Relaxed structures: P63mc AlN(11-20) on P2/c Lu2WO6(101)

3 cells of AlN(11-20) on 1 of Lu2WO6(101), with [1-100] along [010]; the film is strained by −0.2% and −3.0% in the plane and +1.3% along its normal. The learned potential PET-MAD placed the film on the substrate, for up to three pairs of terminations. DFT then relaxed up to 6 Å on each side of the interface, with the rest of the substrate held and the rest of the film rigid, and the same atoms of each slab alone.

The interface (72 Al, 28 Lu, 72 N, 84 O and 14 W atoms), relaxed in r2SCAN+rVV10:
270
Lattice="5.2086 0 0 0 14.8851 0 0 0 50.4" pbc="T T F"
O 2.991 2.24 6.799
O 0.14 6.966 7.005
O 0.239 1.156 7.107
O 2.94 9.695 7.078
O 2.598 14.404 7.057
O 4.887 11.633 7.168
W 3.765 0.77 7.657
Lu 1.447 8.275 7.923
Lu 4.197 5.746 8.094
Lu 1.475 2.615 8.227
Lu 1.006 13.185 8.163
W 3.898 10.627 8.265
O 0.337 4.303 8.819
O 4.512 14.278 8.822
O 5.159 9.408 8.91
O 2.625 11.857 8.93
O 2.472 6.706 8.975
O 3.242 1.659 9.209
O 2.792 4.307 9.627
O 2.664 9.352 9.652
O 5.147 11.844 9.748
O 5.133 6.579 9.83
O 1.838 14.3 9.907
O 0.645 1.72 9.995
W 1.397 5.453 10.234
Lu 3.677 13.162 10.538
Lu 4.192 2.97 10.811
Lu 3.613 7.866 10.837
Lu 1.234 10.488 10.757
W 1.286 0.524 11.265
O 0.748 4.263 11.452
O 1.938 6.59 11.557
O 5.064 14.34 11.746
O 5.044 9.162 11.792
O 2.678 1.754 11.864
O 2.817 11.589 11.864
O 2.411 14.234 12.374
O 0.185 1.783 12.48
O 2.504 9.187 12.456
O 3.386 4.293 12.563
O 0.165 11.478 12.564
O 4.481 6.648 12.664
W 3.932 10.377 13.03
Lu 1.641 3.17 13.314
Lu 3.966 0.46 13.481
Lu 0.957 7.903 13.481
Lu 1.641 12.636 13.647
W 3.932 5.429 13.931
O 4.481 9.158 14.298
O 0.165 4.328 14.398
O 3.386 11.513 14.399
O 2.504 6.619 14.505
O 0.185 14.023 14.481
O 2.411 1.572 14.587
O 2.797 4.208 15.061
O 2.705 14.046 15.143
O 5.023 6.642 15.167
O 1.823 9.152 15.249
O 5.043 1.452 15.251
O 0.727 11.507 15.351
W 1.277 0.351 15.717
Lu 3.568 8.029 16.001
Lu 1.242 5.32 16.168
Lu 4.252 12.762 16.168
Lu 3.568 2.61 16.334
W 1.277 10.288 16.618
O 0.727 14.017 16.984
O 1.823 1.487 17.086
O 5.043 9.187 17.085
O 5.023 3.997 17.168
O 2.705 11.478 17.192
O 2.797 6.431 17.274
O 2.411 9.067 17.748
O 2.504 4.02 17.83
O 0.165 6.311 17.937
O 0.185 11.502 17.854
O 3.386 14.012 17.936
O 4.481 1.481 18.038
W 3.932 5.21 18.404
Lu 1.641 12.889 18.688
Lu 0.957 2.737 18.855
Lu 3.966 10.179 18.855
Lu 1.641 7.469 19.021
W 3.932 0.263 19.305
O 4.481 3.992 19.671
O 3.386 6.346 19.773
O 0.165 14.047 19.772
O 2.526 1.461 19.908
O 0.185 8.856 19.855
O 2.47 11.334 20.007
O 5.055 1.489 20.465
O 2.703 8.884 20.487
O 2.842 13.964 20.508
O 1.767 3.966 20.579
O 0.698 6.31 20.656
O 5.133 11.139 20.678
W 1.357 10.074 21.137
Lu 3.6 2.802 21.402
Lu 1.215 0.213 21.504
Lu 4.261 7.59 21.496
Lu 3.815 12.455 21.727
W 1.242 5.119 21.954
O 0.358 13.424 22.325
O 0.752 8.901 22.382
O 2.524 6.388 22.546
O 2.169 11.117 22.58
O 5.173 3.908 22.651
O 2.523 1.304 22.83
O 2.569 3.938 22.868
O 5.012 1.37 23.057
O 5.194 6.363 23.061
O 3.436 8.842 23.284
O 3.114 13.85 23.498
O 4.669 11.205 23.597
Lu 1.415 7.62 24.144
Lu 1.089 12.645 24.119
W 3.841 0.485 24.158
Lu 1.299 2.707 24.158
Lu 3.662 5.21 24.199
W 3.349 10.233 24.411
O 0.564 14.687 24.702
O 1.445 4.763 24.889
O 1.524 9.742 24.909
O 3.254 2.118 25.005
O 3.178 7.04 25.045
O 2.851 11.963 25.162
N 4.028 9.644 26.14
N 3.791 14.671 26.188
N 0.572 2.166 26.322
N 0.588 7.189 26.289
Al 0.595 10.33 26.316
N 0.394 12.165 26.322
Al 0.436 0.333 26.391
N 4.122 4.652 26.356
Al 0.66 5.309 26.353
Al 4.056 7.684 26.356
Al 3.878 12.774 26.357
Al 4.074 2.832 26.454
Al 1.415 7.765 27.84
Al 3.054 0.356 27.86
N 3.154 2.212 27.936
Al 1.402 2.827 27.866
N 1.459 4.707 27.924
Al 3.22 5.293 27.858
N 3.188 7.202 27.916
N 1.39 9.676 27.858
Al 3.144 10.275 27.865
N 3.088 12.153 27.917
Al 1.305 12.72 27.859
N 1.307 14.599 27.887
N 0.583 7.204 29.448
N 3.989 9.675 29.421
N 3.94 14.628 29.42
Al 0.501 0.346 29.465
N 0.559 2.226 29.458
Al 4.006 2.832 29.483
N 4.022 4.717 29.471
Al 0.581 5.308 29.46
Al 4.021 7.777 29.466
Al 0.549 10.263 29.452
N 0.521 12.145 29.464
Al 3.964 12.742 29.466
Al 3.131 0.34 31.022
N 3.161 2.224 31.038
Al 1.398 2.828 31.027
N 1.397 4.715 31.039
Al 3.163 5.308 31.025
N 3.173 7.199 31.032
Al 1.404 7.782 31.025
N 1.382 9.673 31.022
Al 3.15 10.264 31.021
N 3.147 12.151 31.036
Al 1.379 12.742 31.023
N 1.361 14.63 31.02
Al 0.544 0.344 32.599
N 0.558 2.232 32.598
Al 4 2.825 32.599
N 3.985 4.713 32.599
Al 0.544 5.306 32.599
N 0.558 7.194 32.598
Al 4 7.787 32.599
N 3.985 9.674 32.599
Al 0.544 10.268 32.599
N 0.558 12.156 32.598
Al 4 12.748 32.599
N 3.985 14.636 32.599
Al 3.148 0.344 34.17
N 3.162 2.232 34.169
Al 1.395 2.825 34.169
N 1.381 4.713 34.17
Al 3.148 5.306 34.17
N 3.162 7.194 34.169
Al 1.395 7.787 34.169
N 1.381 9.674 34.17
Al 3.148 10.268 34.17
N 3.162 12.156 34.169
Al 1.395 12.748 34.169
N 1.381 14.636 34.17
Al 0.544 0.344 35.74
N 0.558 2.232 35.74
Al 4 2.825 35.74
N 3.985 4.713 35.741
Al 0.544 5.306 35.74
N 0.558 7.194 35.74
Al 4 7.787 35.74
N 3.985 9.674 35.741
Al 0.544 10.268 35.74
N 0.558 12.156 35.74
Al 4 12.748 35.74
N 3.985 14.636 35.741
Al 3.148 0.344 37.311
N 3.162 2.232 37.311
Al 1.395 2.825 37.311
N 1.381 4.713 37.311
Al 3.148 5.306 37.311
N 3.162 7.194 37.311
Al 1.395 7.787 37.311
N 1.381 9.674 37.311
Al 3.148 10.268 37.311
N 3.162 12.156 37.311
Al 1.395 12.748 37.311
N 1.381 14.636 37.311
Al 0.54 0.344 38.876
N 0.557 2.23 38.877
Al 4.002 2.825 38.876
N 3.985 4.711 38.877
Al 0.54 5.306 38.876
N 0.557 7.192 38.877
Al 4.002 7.787 38.876
N 3.985 9.673 38.877
Al 0.54 10.268 38.876
N 0.557 12.153 38.877
Al 4.002 12.749 38.876
N 3.985 14.634 38.877
Al 3.14 0.345 40.43
Al 1.401 2.827 40.43
Al 3.14 5.307 40.43
Al 1.401 7.788 40.43
Al 3.14 10.269 40.43
Al 1.401 12.75 40.43
N 3.169 2.235 40.451
N 1.371 4.716 40.451
N 3.169 7.196 40.451
N 1.371 9.677 40.451
N 3.169 12.158 40.451
N 1.371 14.639 40.451
N 0.558 2.22 42.014
N 3.983 4.702 42.015
N 0.558 7.182 42.014
N 3.983 9.663 42.015
N 0.558 12.144 42.014
N 3.983 14.625 42.015
Al 0.529 0.334 42.054
Al 4.011 2.816 42.055
Al 0.529 5.296 42.054
Al 4.011 7.777 42.055
Al 0.529 10.258 42.054
Al 4.011 12.739 42.055
Al 2.997 0.438 43.408
Al 1.541 2.917 43.407
Al 2.997 5.399 43.408
Al 1.541 7.879 43.407
Al 2.997 10.361 43.408
Al 1.541 12.84 43.407
N 3.169 2.199 43.58
N 1.37 4.68 43.58
N 3.169 7.161 43.58
N 1.37 9.642 43.58
N 3.169 12.123 43.58
N 1.37 14.603 43.58

The strained slab of P63mc AlN(11-20) alone (72 Al and 72 N atoms), relaxed in r2SCAN+rVV10:
144
Lattice="5.2086 0 0 0 14.8851 0 0 0 30.72" pbc="T T F"
N 0.571 2.2 6.715
N 3.975 4.681 6.715
N 0.571 7.162 6.715
N 3.975 9.643 6.715
N 0.572 12.124 6.715
N 3.975 14.605 6.715
Al 0.4 0.435 6.886
Al 4.146 2.915 6.886
Al 0.4 5.396 6.886
Al 4.146 7.877 6.886
Al 0.4 10.358 6.886
Al 4.146 12.839 6.886
Al 3.136 0.332 8.247
Al 1.41 2.812 8.247
Al 3.136 5.293 8.247
Al 1.41 7.774 8.247
Al 3.136 10.255 8.247
Al 1.41 12.736 8.247
N 3.167 2.218 8.289
N 1.379 4.699 8.289
N 3.167 7.18 8.29
N 1.379 9.661 8.289
N 3.167 12.142 8.289
N 1.379 14.623 8.289
Al 0.539 0.342 9.871
N 0.57 2.232 9.855
Al 4.007 2.823 9.871
N 3.977 4.713 9.856
Al 0.539 5.304 9.871
N 0.57 7.193 9.855
Al 4.008 7.785 9.871
N 3.977 9.674 9.856
Al 0.539 10.265 9.871
N 0.57 12.155 9.855
Al 4.007 12.746 9.871
N 3.977 14.636 9.856
Al 3.148 0.341 11.429
N 3.165 2.229 11.434
Al 1.398 2.822 11.429
N 1.381 4.71 11.434
Al 3.148 5.303 11.429
N 3.165 7.19 11.434
Al 1.398 7.784 11.429
N 1.381 9.671 11.434
Al 3.148 10.264 11.429
N 3.165 12.152 11.434
Al 1.398 12.745 11.429
N 1.381 14.633 11.434
Al 0.545 0.342 13.003
N 0.559 2.23 13.003
Al 4.001 2.823 13.003
N 3.987 4.711 13.003
Al 0.545 5.304 13.003
N 0.559 7.192 13.003
Al 4.001 7.785 13.003
N 3.987 9.672 13.003
Al 0.545 10.265 13.003
N 0.559 12.154 13.003
Al 4.001 12.746 13.003
N 3.987 14.634 13.003
Al 3.15 0.342 14.574
N 3.164 2.23 14.574
Al 1.397 2.823 14.574
N 1.382 4.711 14.574
Al 3.15 5.304 14.574
N 3.164 7.192 14.574
Al 1.397 7.785 14.574
N 1.382 9.672 14.574
Al 3.15 10.265 14.574
N 3.164 12.154 14.574
Al 1.397 12.746 14.574
N 1.382 14.634 14.574
Al 0.545 0.342 16.145
N 0.559 2.23 16.144
Al 4.001 2.823 16.145
N 3.987 4.711 16.145
Al 0.545 5.304 16.145
N 0.559 7.192 16.144
Al 4.001 7.785 16.145
N 3.987 9.672 16.145
Al 0.545 10.265 16.145
N 0.559 12.154 16.144
Al 4.001 12.746 16.145
N 3.987 14.634 16.145
Al 3.15 0.342 17.715
N 3.164 2.23 17.715
Al 1.397 2.823 17.715
N 1.382 4.711 17.716
Al 3.15 5.304 17.715
N 3.164 7.192 17.715
Al 1.397 7.785 17.715
N 1.382 9.672 17.716
Al 3.15 10.265 17.715
N 3.164 12.154 17.715
Al 1.397 12.746 17.715
N 1.382 14.634 17.716
Al 0.542 0.342 19.281
N 0.558 2.228 19.281
Al 4.003 2.823 19.281
N 3.987 4.709 19.282
Al 0.542 5.304 19.281
N 0.558 7.19 19.281
Al 4.003 7.785 19.281
N 3.987 9.671 19.282
Al 0.542 10.266 19.281
N 0.558 12.151 19.281
Al 4.003 12.747 19.281
N 3.987 14.632 19.282
Al 3.142 0.343 20.835
Al 1.403 2.825 20.834
Al 3.142 5.305 20.835
Al 1.403 7.786 20.834
Al 3.142 10.267 20.835
Al 1.403 12.748 20.834
N 3.171 2.232 20.855
N 1.373 4.714 20.855
N 3.171 7.194 20.855
N 1.373 9.675 20.855
N 3.171 12.156 20.855
N 1.373 14.637 20.855
N 0.56 2.218 22.418
N 3.984 4.7 22.42
N 0.56 7.18 22.418
N 3.984 9.661 22.42
N 0.56 12.142 22.418
N 3.984 14.623 22.42
Al 0.531 0.332 22.459
Al 4.013 2.814 22.459
Al 0.531 5.294 22.459
Al 4.013 7.775 22.459
Al 0.531 10.256 22.459
Al 4.013 12.737 22.459
Al 2.999 0.435 23.812
Al 1.543 2.915 23.812
Al 2.999 5.397 23.812
Al 1.543 7.877 23.812
Al 2.999 10.359 23.812
Al 1.543 12.838 23.812
N 3.171 2.197 23.985
N 1.372 4.678 23.984
N 3.171 7.159 23.985
N 1.372 9.639 23.984
N 3.171 12.121 23.985
N 1.372 14.601 23.984

The interface (72 Al, 28 Lu, 72 N, 84 O and 14 W atoms), relaxed in r2SCAN+rVV10:
270
Lattice="5.2086 0 0 0 14.8851 0 0 0 50.4" pbc="T T F"
O 0.003 14.455 6.695
O 2.582 0.904 6.836
O 5.133 2.241 7.003
O 2.532 4.405 7.035
O 4.691 11.52 7.122
O 2.77 9.547 7.162
W 4.18 0.821 7.563
Lu 1.743 2.765 7.987
Lu 3.927 5.226 8.187
Lu 0.681 13.131 8.207
Lu 1.467 8.245 8.326
W 3.742 10.599 8.281
O 4.979 9.341 8.897
O 2.432 11.785 8.91
O 3.515 1.955 9.035
O 4.326 14.359 8.979
O 0.354 4.229 9.112
O 2.643 6.695 9.051
O 0.108 6.708 9.519
O 4.926 11.771 9.718
O 2.515 9.281 9.757
O 0.8 1.724 9.942
O 2.875 4.411 9.904
O 1.746 14.239 9.889
W 1.37 5.447 10.29
Lu 3.564 13.221 10.612
Lu 4.298 2.932 10.792
Lu 3.667 7.785 10.847
Lu 1.172 10.566 10.812
W 1.281 0.55 11.234
O 0.731 4.371 11.6
O 1.847 6.698 11.573
O 5.048 14.352 11.743
O 2.697 1.733 11.841
O 5.031 9.175 11.776
O 2.789 11.588 11.879
O 2.411 14.234 12.379
O 0.185 1.783 12.485
O 2.504 9.187 12.461
O 3.386 4.293 12.568
O 0.165 11.478 12.569
O 4.481 6.648 12.669
W 3.932 10.377 13.035
Lu 1.641 3.17 13.319
Lu 3.966 0.46 13.486
Lu 0.957 7.903 13.486
Lu 1.641 12.636 13.652
W 3.932 5.429 13.936
O 4.481 9.158 14.303
O 0.165 4.328 14.403
O 3.386 11.513 14.404
O 2.504 6.619 14.511
O 0.185 14.023 14.486
O 2.411 1.572 14.592
O 2.797 4.208 15.066
O 2.705 14.046 15.148
O 5.023 6.642 15.172
O 5.043 1.452 15.255
O 1.823 9.152 15.255
O 0.727 11.507 15.356
W 1.277 0.351 15.722
Lu 3.568 8.029 16.006
Lu 1.242 5.32 16.173
Lu 4.252 12.762 16.173
Lu 3.568 2.61 16.339
W 1.277 10.288 16.623
O 0.727 14.017 16.989
O 1.823 1.487 17.091
O 5.043 9.187 17.09
O 5.023 3.997 17.173
O 2.705 11.478 17.197
O 2.797 6.431 17.279
O 2.504 4.02 17.835
O 2.411 9.067 17.753
O 0.165 6.311 17.942
O 0.185 11.502 17.859
O 3.386 14.012 17.941
O 4.481 1.481 18.043
W 3.932 5.21 18.409
Lu 1.641 12.889 18.693
Lu 0.957 2.737 18.859
Lu 3.966 10.179 18.859
Lu 1.641 7.469 19.026
W 3.932 0.263 19.31
O 4.481 3.992 19.676
O 3.386 6.346 19.778
O 0.165 14.047 19.777
O 2.519 1.449 19.94
O 0.185 8.856 19.86
O 2.438 11.33 19.967
O 2.718 8.889 20.381
O 2.806 13.938 20.431
O 5.042 1.461 20.583
O 1.756 3.965 20.588
O 0.725 6.309 20.659
O 5.041 11.139 20.693
W 1.297 9.99 21.081
Lu 3.592 2.883 21.369
Lu 4.241 7.59 21.492
Lu 1.36 0.23 21.566
Lu 3.495 12.296 21.669
W 1.287 5.165 21.99
O 0.841 8.728 22.254
O 1.834 11.185 22.421
O 2.605 6.448 22.56
O 0.111 3.828 22.739
O 2.7 1.377 22.826
O 2.648 4.06 22.825
O 3.408 9.091 22.927
O 2.332 13.728 23.003
O 0.034 6.339 23.063
O 4.904 14.796 23.257
O 4.458 11.599 23.589
Lu 1.558 7.573 24.221
W 3.435 0.054 24.342
Lu 1.626 2.833 24.303
Lu 3.848 5.143 24.26
Lu 1.34 12.31 24.262
W 3.935 9.962 24.425
O 0.447 9.436 24.478
O 3.636 3.054 24.895
O 1.754 5.375 24.912
O 1.747 0.695 24.999
O 3.497 8.053 25.128
O 3.326 13.271 25.146
O 2.294 10.658 25.176
N 4.266 0.604 26.128
N 0.798 13.038 26.342
Al 4.364 2.547 26.383
N 0.9 3.1 26.397
N 4.407 5.561 26.406
N 0.949 7.955 26.448
Al 1.023 9.814 26.357
N 4.481 10.533 26.421
Al 0.845 14.883 26.38
Al 0.957 4.99 26.453
Al 4.403 7.413 26.523
Al 4.291 12.398 26.464
Al 3.45 0.01 27.903
N 1.689 0.6 27.917
Al 1.737 2.501 27.929
Al 3.558 4.946 27.943
Al 1.693 12.384 27.905
N 3.521 3.035 27.955
N 1.803 5.527 28.013
Al 1.789 7.414 27.985
N 3.541 8.039 28.035
Al 3.552 9.912 27.965
N 1.785 10.504 27.952
N 3.455 13.02 27.973
N 4.322 0.576 29.472
Al 4.362 2.469 29.525
N 0.923 3.047 29.532
Al 0.931 4.938 29.549
N 4.375 5.524 29.543
Al 0.93 9.906 29.521
N 4.37 10.519 29.535
Al 4.34 12.399 29.535
N 0.899 12.986 29.508
Al 0.887 14.869 29.513
Al 4.389 7.418 29.566
N 0.939 8.019 29.556
N 1.732 0.57 31.084
Al 1.758 2.46 31.099
N 3.529 3.042 31.1
Al 3.524 4.936 31.103
N 1.762 5.531 31.116
Al 1.774 7.422 31.111
N 3.536 8.02 31.118
Al 3.521 9.906 31.098
N 1.754 10.503 31.1
Al 1.751 12.387 31.088
N 3.519 12.989 31.104
Al 3.506 14.872 31.088
N 4.354 0.571 32.673
Al 4.368 2.458 32.672
N 0.926 3.051 32.672
Al 0.912 4.939 32.673
N 4.354 5.532 32.673
Al 4.368 7.42 32.672
N 0.926 8.013 32.672
Al 0.912 9.901 32.673
N 4.354 10.494 32.673
Al 4.368 12.382 32.672
N 0.926 12.974 32.672
Al 0.912 14.863 32.673
N 1.749 0.571 34.244
Al 1.764 2.458 34.243
N 3.531 3.051 34.243
Al 3.517 4.939 34.244
N 1.749 5.532 34.244
Al 1.764 7.42 34.243
N 3.531 8.013 34.243
Al 3.517 9.901 34.244
N 1.749 10.494 34.244
Al 1.764 12.382 34.243
N 3.531 12.974 34.243
Al 3.517 14.863 34.244
N 4.354 0.571 35.814
Al 4.368 2.458 35.814
N 0.926 3.051 35.814
Al 0.912 4.939 35.814
N 4.354 5.532 35.814
Al 4.368 7.42 35.814
N 0.926 8.013 35.814
Al 0.912 9.901 35.814
N 4.354 10.494 35.814
Al 4.368 12.382 35.814
N 0.926 12.974 35.814
Al 0.912 14.863 35.814
N 1.749 0.571 37.385
Al 1.764 2.458 37.385
N 3.531 3.051 37.385
Al 3.517 4.939 37.385
N 1.749 5.532 37.385
Al 1.764 7.42 37.385
N 3.531 8.013 37.385
Al 3.517 9.901 37.385
N 1.749 10.494 37.385
Al 1.764 12.382 37.385
N 3.531 12.974 37.385
Al 3.517 14.863 37.385
N 4.354 0.572 38.951
Al 4.37 2.458 38.95
N 0.925 3.053 38.95
Al 0.909 4.939 38.95
N 4.354 5.534 38.951
Al 4.37 7.42 38.95
N 0.925 8.015 38.95
Al 0.909 9.901 38.95
N 4.354 10.496 38.951
Al 4.37 12.382 38.95
N 0.925 12.977 38.95
Al 0.909 14.862 38.95
N 1.74 0.568 40.525
Al 1.77 2.457 40.504
N 3.538 3.049 40.525
Al 3.509 4.938 40.504
N 1.74 5.529 40.525
Al 1.77 7.419 40.504
N 3.538 8.011 40.525
Al 3.509 9.9 40.504
N 1.74 10.491 40.525
Al 1.77 12.38 40.504
N 3.538 12.972 40.525
Al 3.509 14.861 40.504
N 4.351 0.582 42.089
Al 4.38 2.468 42.129
N 0.927 3.063 42.088
Al 0.898 4.949 42.128
N 4.351 5.543 42.089
Al 4.38 7.429 42.129
N 0.927 8.025 42.088
Al 0.898 9.911 42.128
N 4.351 10.505 42.089
Al 4.38 12.391 42.129
N 0.927 12.986 42.088
Al 0.898 14.873 42.128
Al 1.91 2.366 43.481
Al 3.365 4.846 43.481
Al 1.91 7.328 43.481
Al 3.365 9.808 43.481
Al 1.91 12.29 43.481
Al 3.365 14.769 43.481
N 1.739 0.604 43.654
N 3.538 3.084 43.654
N 1.739 5.565 43.654
N 3.538 8.046 43.654
N 1.739 10.527 43.654
N 3.538 13.008 43.654
